Relaxed structures: Pm-3m SrTiO3(100) on Fm-3m MgO(100)

5 cells of SrTiO3(100) on 8 of MgO(100), with [02-1] along [001]; the film is strained by −4.1% and −4.1% in the plane and +3.0% along its normal. The learned potential PET-MAD placed the film on the substrate, for up to three pairs of terminations. DFT then relaxed up to 6 Å on each side of the interface, with the rest of the substrate held and the rest of the film rigid, and the same atoms of each slab alone.

The strained slab of Pm-3m SrTiO3(100) alone (75 O, 25 Sr and 25 Ti atoms), relaxed in r2SCAN+rVV10:
125
Lattice="5.9181 5.9181 0 -5.9181 5.9181 0 0 0 32" pbc="T T F"
O 0.758 2.67 6.987
O -2.793 3.854 6.989
O 3.123 3.855 7.002
O -0.427 5.039 6.998
O -3.978 6.222 6.999
O 1.941 6.221 6.986
O -1.609 7.405 6.988
O 4.307 7.406 7.001
O 0.756 8.589 7
O -0.426 10.956 6.985
Ti 0.161 0.896 7.109
Ti 1.344 4.448 7.109
Ti -2.207 5.631 7.109
Ti 2.528 7.998 7.109
Ti -1.023 9.182 7.109
Sr -1.022 3.263 8.9
Sr 3.712 5.631 8.9
Sr 0.161 6.815 8.9
Sr -3.389 7.998 8.9
Sr 1.346 10.365 8.9
O 0.163 0.895 8.996
O 1.345 4.448 8.996
O -2.204 5.631 8.996
O 2.529 7.997 8.997
O -1.02 9.182 8.997
Ti 0.162 0.896 11.015
O 0.755 2.671 11.001
O -2.796 3.855 11
O 3.121 3.855 11.002
Ti 1.345 4.447 11.015
O -0.43 5.039 11.003
Ti -2.206 5.631 11.015
O -3.981 6.222 11.003
O 1.939 6.222 11.002
O -1.612 7.406 11.001
O 4.305 7.406 11.002
Ti 2.529 7.998 11.015
O 0.754 8.589 11.003
Ti -1.022 9.182 11.015
O -0.429 10.956 11.002
O 0.161 0.896 12.996
Sr -1.022 3.263 12.996
O 1.345 4.447 12.996
O -2.206 5.631 12.996
Sr 3.712 5.631 12.996
Sr 0.161 6.814 12.996
Sr -3.389 7.998 12.996
O 2.529 7.998 12.996
O -1.022 9.181 12.996
Sr 1.345 10.365 12.996
Ti 0.161 0.896 15.005
O 0.753 2.672 15.005
O -2.798 3.855 15.005
O 3.12 3.855 15.005
Ti 1.345 4.447 15.005
O -0.43 5.039 15.005
Ti -2.206 5.631 15.005
O -3.981 6.222 15.005
O 1.937 6.222 15.005
O -1.614 7.406 15.005
O 4.304 7.406 15.005
Ti 2.529 7.998 15.005
O 0.753 8.59 15.005
Ti -1.022 9.181 15.005
O -0.43 10.957 15.005
O 0.161 0.896 17.014
Sr -1.022 3.263 17.014
O 1.345 4.447 17.014
O -2.206 5.631 17.014
Sr 3.712 5.631 17.014
Sr 0.161 6.814 17.014
Sr -3.389 7.998 17.014
O 2.529 7.998 17.014
O -1.022 9.181 17.014
Sr 1.345 10.365 17.014
Ti 0.161 0.896 19.022
O 0.753 2.672 19.022
O -2.798 3.855 19.022
O 3.12 3.855 19.022
Ti 1.345 4.447 19.022
O -0.43 5.039 19.022
Ti -2.206 5.631 19.022
O -3.981 6.222 19.022
O 1.937 6.222 19.022
O -1.614 7.406 19.022
O 4.304 7.406 19.022
Ti 2.529 7.998 19.022
O 0.753 8.59 19.022
Ti -1.022 9.181 19.022
O -0.43 10.957 19.022
O 0.161 0.895 21.012
Sr -1.022 3.264 20.986
O 1.345 4.446 21.012
O -2.206 5.63 21.012
Sr 3.712 5.632 20.986
Sr 0.162 6.815 20.986
Sr -3.389 7.999 20.986
O 2.528 7.997 21.012
O -1.023 9.181 21.012
Sr 1.345 10.366 20.986
O 0.753 2.67 23.024
O -2.798 3.854 23.024
O 3.119 3.852 23.025
O -0.432 5.035 23.025
O -3.983 6.219 23.025
O 1.937 6.221 23.024
O -1.614 7.405 23.024
O 4.303 7.403 23.025
O 0.752 8.586 23.025
O -0.431 10.956 23.024
Ti 0.161 0.897 23.062
Ti 1.345 4.448 23.062
Ti -2.206 5.632 23.062
Ti 2.528 7.999 23.062
Ti -1.023 9.182 23.062
Sr -1.023 3.267 24.877
Sr 3.712 5.634 24.877
Sr 0.161 6.817 24.877
Sr -3.39 8.001 24.877
Sr 1.344 10.368 24.877
O 0.161 0.895 25.028
O 1.345 4.446 25.028
O -2.206 5.629 25.028
O 2.528 7.996 25.028
O -1.023 9.18 25.028

The interface (72 Mg, 147 O, 25 Sr and 25 Ti atoms), relaxed in r2SCAN+rVV10:
269
Lattice="5.9181 5.9181 0 -5.9181 5.9181 0 0 0 51.2" pbc="T T F"
O 1.477 1.479 6.849
O -1.482 4.438 6.849
O 1.477 4.438 6.849
O 4.436 4.438 6.849
O -1.482 7.397 6.849
O 1.477 7.398 6.849
O 4.436 7.397 6.849
O 1.477 10.357 6.849
Mg -0.003 2.959 6.865
Mg 2.956 2.959 6.865
Mg -2.962 5.918 6.865
Mg -0.003 5.918 6.865
Mg 2.956 5.918 6.865
Mg 5.915 5.918 6.865
Mg -0.003 8.877 6.865
Mg 2.956 8.877 6.865
Mg 1.477 1.479 8.954
O -0.003 2.958 8.972
O 2.956 2.959 8.972
Mg -1.482 4.439 8.954
Mg 1.477 4.439 8.954
Mg 4.436 4.439 8.954
O -2.962 5.918 8.972
O -0.003 5.918 8.972
O 2.956 5.918 8.972
O 5.915 5.918 8.972
Mg -1.482 7.397 8.954
Mg 1.477 7.397 8.954
Mg 4.436 7.397 8.954
O -0.003 8.877 8.972
O 2.956 8.877 8.972
Mg 1.477 10.357 8.954
Mg -0.002 2.959 11.048
Mg 2.957 2.959 11.048
Mg -2.961 5.918 11.048
Mg -0.002 5.918 11.048
Mg 2.957 5.918 11.048
Mg 5.916 5.918 11.048
Mg -0.002 8.877 11.048
Mg 2.957 8.877 11.048
O 1.478 1.479 11.066
O -1.481 4.438 11.066
O 1.478 4.438 11.066
O 4.437 4.438 11.066
O -1.481 7.397 11.066
O 1.478 7.397 11.066
O 4.437 7.397 11.066
O 1.478 10.356 11.066
O 0 0 13.148
Mg -1.48 1.48 13.148
Mg 1.48 1.48 13.148
O -2.959 2.959 13.148
O 0 2.959 13.148
O 2.959 2.959 13.148
Mg -4.439 4.439 13.148
Mg -1.48 4.439 13.148
Mg 1.479 4.439 13.148
Mg 4.439 4.439 13.148
O -2.959 5.918 13.148
O 0 5.918 13.148
O 2.959 5.918 13.148
Mg -1.48 7.398 13.148
Mg 1.479 7.398 13.148
O 0 8.877 13.148
Mg 0 0 15.241
O -1.48 1.48 15.241
O 1.48 1.48 15.241
Mg -2.959 2.959 15.241
Mg 0 2.959 15.241
Mg 2.959 2.959 15.241
O -4.439 4.439 15.241
O -1.48 4.439 15.241
O 1.479 4.439 15.241
O 4.439 4.439 15.241
Mg -2.959 5.918 15.241
Mg 0 5.918 15.241
Mg 2.959 5.918 15.241
O -1.48 7.398 15.241
O 1.479 7.398 15.241
Mg 0 8.877 15.241
O 0 0 17.333
Mg -1.48 1.48 17.333
Mg 1.48 1.48 17.333
O -2.959 2.959 17.333
O 0 2.959 17.333
O 2.959 2.959 17.333
Mg -4.439 4.439 17.333
Mg -1.48 4.439 17.333
Mg 1.479 4.439 17.333
Mg 4.439 4.439 17.333
O -2.959 5.918 17.333
O 0 5.918 17.333
O 2.959 5.918 17.333
Mg -1.48 7.398 17.333
Mg 1.479 7.398 17.333
O 0 8.877 17.333
O -1.473 1.472 19.42
O 1.483 1.482 19.434
Mg 0.012 2.964 19.414
O -1.486 4.445 19.419
O 1.485 4.446 19.433
Mg -2.966 5.93 19.433
Mg -0.005 5.928 19.432
Mg 2.965 5.908 19.433
O -1.486 7.401 19.443
O 1.475 7.39 19.433
Mg -2.949 8.883 19.442
Mg -0.01 8.872 19.443
Mg 2.947 8.871 19.414
O -1.474 10.354 19.443
O 1.476 10.354 19.434
Mg 0.007 11.824 19.434
Mg -1.458 1.459 21.474
Mg 1.51 1.512 21.545
O 0.016 2.975 21.466
Mg 1.513 4.445 21.541
Mg -1.499 4.457 21.471
O -5.899 5.9 21.546
O -2.978 5.935 21.542
O -0.019 5.93 21.535
O 2.979 5.906 21.539
Mg 1.448 7.391 21.54
O 2.944 8.86 21.465
Mg 1.448 10.322 21.544
O 2.968 2.977 21.57
Mg -1.498 7.444 21.603
O -0.01 8.859 21.57
Mg -1.462 10.31 21.606
O -1.429 1.514 23.532
Mg -0.034 3.004 23.454
O -1.528 4.406 23.524
Mg 2.994 8.834 23.452
Mg -5.866 5.94 23.605
Mg -3.007 5.892 23.596
Mg -0.07 5.866 23.584
Mg 3.03 5.973 23.594
O 1.437 1.538 23.7
O 1.43 4.497 23.684
O 1.528 7.34 23.68
O 1.524 10.294 23.699
O 4.487 4.492 23.848
O -1.53 7.34 23.842
Mg 2.879 3.071 24.032
Mg 0.074 8.759 24.031
O 2.689 3.418 26.209
O 0.247 8.393 26.207
O -0.867 4.749 26.355
O -4.458 5.904 26.373
O 3.798 7.052 26.354
Sr 0.339 2.304 26.468
Sr -3.331 3.585 26.468
Sr 1.465 5.902 26.453
Sr -2.017 7.111 26.486
Sr -0.967 10.616 26.488
O -1.493 2.943 28.333
O 0.884 4.105 28.296
Ti -0.898 4.714 28.252
O 3.213 5.301 28.31
Ti -4.454 5.904 28.287
O -0.28 6.504 28.305
Ti 3.827 7.093 28.252
O 2.047 7.699 28.297
O -1.493 8.861 28.328
O -0.317 0.576 28.366
Ti 2.646 3.523 28.357
O -2.67 5.312 28.36
O -3.863 7.678 28.364
Ti 0.284 8.284 28.361
O 0.88 10.046 28.366
O 2.654 3.539 30.324
O -0.878 4.726 30.35
O 0.277 8.266 30.323
Sr 0.258 2.343 30.359
Sr -3.246 3.545 30.36
O -4.452 5.903 30.365
Sr 1.466 5.902 30.363
Sr -2.094 7.056 30.368
O 3.808 7.081 30.351
Sr -0.894 10.67 30.367
O -0.31 0.577 32.339
O -1.494 2.944 32.339
Ti 2.649 3.536 32.339
O 0.874 4.128 32.339
Ti -0.902 4.719 32.339
O -2.677 5.311 32.339
O 3.241 5.311 32.339
Ti -4.453 5.903 32.339
O -0.31 6.495 32.339
Ti 3.833 7.087 32.339
O -3.861 7.678 32.339
O 2.057 7.678 32.339
Ti 0.282 8.27 32.339
O -1.494 8.862 32.339
O 0.874 10.046 32.339
Sr 0.282 2.352 34.348
Sr -3.269 3.536 34.348
O 2.649 3.536 34.348
O -0.902 4.719 34.348
O -4.453 5.903 34.348
Sr 1.465 5.903 34.348
Sr -2.085 7.087 34.348
O 3.833 7.087 34.348
O 0.282 8.27 34.348
Sr -0.902 10.637 34.348
O -0.31 0.577 36.356
O -1.494 2.944 36.356
Ti 2.649 3.536 36.356
O 0.874 4.128 36.356
Ti -0.902 4.719 36.356
O -2.677 5.311 36.356
O 3.241 5.311 36.356
Ti -4.453 5.903 36.356
O -0.31 6.495 36.356
Ti 3.833 7.087 36.356
O -3.861 7.678 36.356
O 2.057 7.678 36.356
Ti 0.282 8.27 36.356
O -1.494 8.862 36.356
O 0.874 10.046 36.356
Sr 0.282 2.352 38.365
Sr -3.269 3.536 38.365
O 2.649 3.536 38.365
O -0.902 4.719 38.365
O -4.453 5.903 38.365
Sr 1.465 5.903 38.365
Sr -2.085 7.087 38.365
O 3.833 7.087 38.365
O 0.282 8.27 38.365
Sr -0.902 10.637 38.365
Ti 2.643 3.535 40.343
Ti -0.907 4.719 40.343
Ti -4.458 5.903 40.343
Ti 3.827 7.086 40.343
Ti 0.276 8.27 40.343
O -0.306 0.579 40.367
O -1.483 2.942 40.365
O 0.878 4.13 40.367
O -2.673 5.314 40.367
O 3.252 5.309 40.365
O -0.299 6.492 40.365
O -3.85 7.676 40.365
O 2.062 7.681 40.367
O -1.489 8.864 40.367
O 0.885 10.043 40.365
Sr 0.28 2.353 42.443
Sr -3.271 3.537 42.443
O 2.651 3.536 42.361
O -0.9 4.719 42.361
O -4.45 5.903 42.361
Sr 1.463 5.904 42.443
Sr -2.088 7.088 42.443
O 3.835 7.087 42.361
O 0.284 8.27 42.361
Sr -0.904 10.639 42.443
Ti 2.646 3.537 44.248
Ti -0.905 4.721 44.248
Ti -4.456 5.904 44.248
Ti 3.829 7.088 44.248
Ti 0.278 8.272 44.248
O -0.304 0.576 44.378
O -1.483 2.942 44.379
O 0.88 4.126 44.378
O -2.671 5.31 44.378
O 3.252 5.309 44.379
O -0.299 6.493 44.379
O -3.85 7.676 44.379
O 2.063 7.677 44.378
O -1.488 8.861 44.378
O 0.884 10.044 44.379

The strained slab of Pm-3m SrTiO3(100) alone (75 O, 25 Sr and 25 Ti atoms), relaxed in r2SCAN+rVV10:
125
Lattice="5.9181 5.9181 0 -5.9181 5.9181 0 0 0 32" pbc="T T F"
O 2.65 3.533 6.971
O -0.901 4.717 6.971
O -4.452 5.9 6.971
O 3.834 7.084 6.971
O 0.283 8.268 6.971
Sr 0.281 2.351 7.126
Sr -3.27 3.535 7.126
Sr 1.465 5.902 7.126
Sr -2.086 7.086 7.126
Sr -0.903 10.637 7.126
Ti 2.648 3.534 8.938
Ti -0.902 4.718 8.938
Ti -4.453 5.901 8.938
Ti 3.832 7.085 8.938
Ti 0.281 8.268 8.938
O -0.309 0.574 8.977
O -1.491 2.941 8.977
O 0.874 4.125 8.977
O -2.676 5.308 8.977
O 3.243 5.308 8.977
O -0.308 6.492 8.977
O -3.858 7.675 8.977
O 2.058 7.676 8.977
O -1.493 8.859 8.977
O 0.876 10.043 8.977
Sr 0.282 2.35 11.013
Sr -3.269 3.534 11.013
O 2.65 3.534 10.985
O -0.901 4.717 10.985
O -4.452 5.901 10.985
Sr 1.465 5.901 11.013
Sr -2.085 7.085 11.013
O 3.833 7.084 10.985
O 0.282 8.268 10.985
Sr -0.902 10.636 11.013
O -0.309 0.575 12.982
O -1.493 2.942 12.982
Ti 2.65 3.534 12.982
O 0.874 4.125 12.982
Ti -0.901 4.717 12.982
O -2.677 5.309 12.982
O 3.241 5.309 12.982
Ti -4.452 5.901 12.982
O -0.309 6.493 12.982
Ti 3.833 7.085 12.982
O -3.86 7.676 12.982
O 2.058 7.676 12.982
Ti 0.282 8.268 12.982
O -1.493 8.86 12.982
O 0.874 10.044 12.982
Sr 0.282 2.35 14.99
Sr -3.268 3.534 14.99
O 2.65 3.534 14.99
O -0.901 4.717 14.99
O -4.452 5.901 14.99
Sr 1.466 5.901 14.99
Sr -2.085 7.085 14.99
O 3.833 7.085 14.99
O 0.282 8.268 14.99
Sr -0.901 10.636 14.99
O -0.309 0.575 16.999
O -1.493 2.942 16.999
Ti 2.65 3.534 16.999
O 0.874 4.125 16.999
Ti -0.901 4.717 16.999
O -2.677 5.309 16.999
O 3.241 5.309 16.999
Ti -4.452 5.901 16.999
O -0.309 6.493 16.999
Ti 3.833 7.085 16.999
O -3.86 7.676 16.999
O 2.058 7.676 16.999
Ti 0.282 8.268 16.999
O -1.493 8.86 16.999
O 0.874 10.044 16.999
Sr 0.282 2.35 19.008
Sr -3.268 3.534 19.008
O 2.65 3.534 19.008
O -0.901 4.717 19.008
O -4.452 5.901 19.008
Sr 1.466 5.901 19.008
Sr -2.085 7.085 19.008
O 3.833 7.085 19.008
O 0.282 8.268 19.008
Sr -0.901 10.636 19.008
O -0.305 0.577 21.009
O -1.482 2.94 21.007
Ti 2.644 3.533 20.985
O 0.878 4.128 21.009
Ti -0.907 4.717 20.985
O -2.672 5.312 21.009
O 3.252 5.307 21.007
Ti -4.458 5.901 20.985
O -0.298 6.49 21.007
Ti 3.828 7.084 20.985
O -3.849 7.674 21.007
O 2.062 7.679 21.009
Ti 0.277 8.268 20.985
O -1.489 8.863 21.009
O 0.885 10.041 21.007
O 2.652 3.534 23.004
O -0.899 4.717 23.004
O -4.45 5.901 23.004
O 3.835 7.085 23.004
O 0.284 8.268 23.004
Sr 0.28 2.351 23.086
Sr -3.271 3.535 23.086
Sr 1.464 5.902 23.086
Sr -2.087 7.086 23.086
Sr -0.904 10.636 23.086
Ti 2.646 3.535 24.89
Ti -0.905 4.719 24.89
Ti -4.456 5.902 24.89
Ti 3.83 7.086 24.89
Ti 0.279 8.27 24.89
O -0.304 0.574 25.02
O -1.482 2.94 25.021
O 0.88 4.124 25.02
O -2.671 5.308 25.02
O 3.252 5.307 25.021
O -0.299 6.491 25.021
O -3.85 7.674 25.021
O 2.064 7.675 25.02
O -1.487 8.859 25.02
O 0.885 10.042 25.021
